Relaxed point defects in CrZr31O15N33 (P1)

Each is one defect in a periodic cell, named by the atoms that it adds and removes. Nearby atoms may have rearranged, and its site needn't be the most stable one. Unless it was free, the lattice is the bulk crystal's, which may come from another functional.

One N vacancy (CrN32O15Zr31, net moment 2 μB), relaxed in r2SCAN:
79
Lattice="0.0067 10.1109 0.0107 -0.0066 0.0107 10.121 10.1352 -10.0828 20.2248" pbc="T T T"
Zr 0.012 7.57 0.385
Zr 0.392 5.056 2.457
N 1.285 1.152 3.466
O 1.55 3.86 3.93
O 1.105 6.561 3.892
Zr 0.048 2.457 4.614
Zr 2.491 0.353 5.008
N 1.528 -1.197 6.163
N 1.054 1.592 6.256
O 1.23 6.133 6.589
Zr 0.38 0.007 7.531
Zr 2.604 -2.498 7.599
Zr 2.448 2.526 7.577
N 3.825 -1.056 8.53
N 1.237 3.986 8.572
O 3.964 3.501 8.928
O 1.097 8.552 8.905
N 1.533 1.219 8.99
N 3.532 6.259 9.037
Zr 0.1 2.611 9.737
Zr 2.552 -0.262 10.168
Zr 2.516 4.722 10.164
Zr 5.101 2.496 10.499
N 4.037 -1.526 11.342
N 3.502 1.276 11.297
N 1.545 6.241 11.252
N 1.066 3.419 11.397
N 1.253 -1.097 11.637
O 3.817 3.954 11.668
Zr 2.591 -2.456 12.604
Zr 4.677 0.063 12.628
Cr 2.496 2.494 12.614
Zr 5.424 -5.015 12.667
N 3.836 6.127 13.63
O 6.315 -1.052 13.65
N 6.61 -3.817 14.031
O 3.93 1.633 13.974
N 6.147 3.516 13.955
N 3.55 -1.166 14.078
Zr 5.021 -2.55 14.796
Zr 7.573 -5.325 15.188
Zr 2.611 5.41 15.184
Zr 5.088 2.604 15.535
N 6.602 1.237 16.245
O 6.176 -1.536 16.342
N 3.51 3.868 16.291
N 3.973 -3.472 16.388
N 6.298 -6.092 16.744
O 3.835 1.124 16.684
Zr 7.691 -2.508 17.691
Zr 5.425 0.019 17.713
Zr 7.516 2.557 17.707
Zr 4.676 5.077 17.686
O 6.285 -3.946 18.705
O 8.912 1.099 18.82
N 9.057 -3.459 18.996
N 6.109 1.586 18.989
N 8.605 -6.248 19.108
N 6.585 -1.197 19.092
Zr 4.994 -2.45 19.862
Zr 7.651 -4.718 20.226
Zr 7.503 0.274 20.193
N 6.578 -6.216 21.329
N 8.615 -1.113 21.348
O 6.182 -3.459 21.41
N 8.914 -3.954 21.798
N 6.338 1.11 21.802
Zr 7.674 -2.497 22.752
Zr 9.861 -0.083 22.827
Zr 7.464 2.605 22.818
O 8.924 -6.095 23.783
N 9.078 -1.563 24.076
N 8.628 1.252 24.098
Zr 7.646 -0.255 25.28
Zr 10.113 -2.458 25.663
N 8.602 -3.816 26.388
O 9.019 -6.587 26.466
N 8.886 -1.011 26.862
Zr 9.744 -5.018 27.864
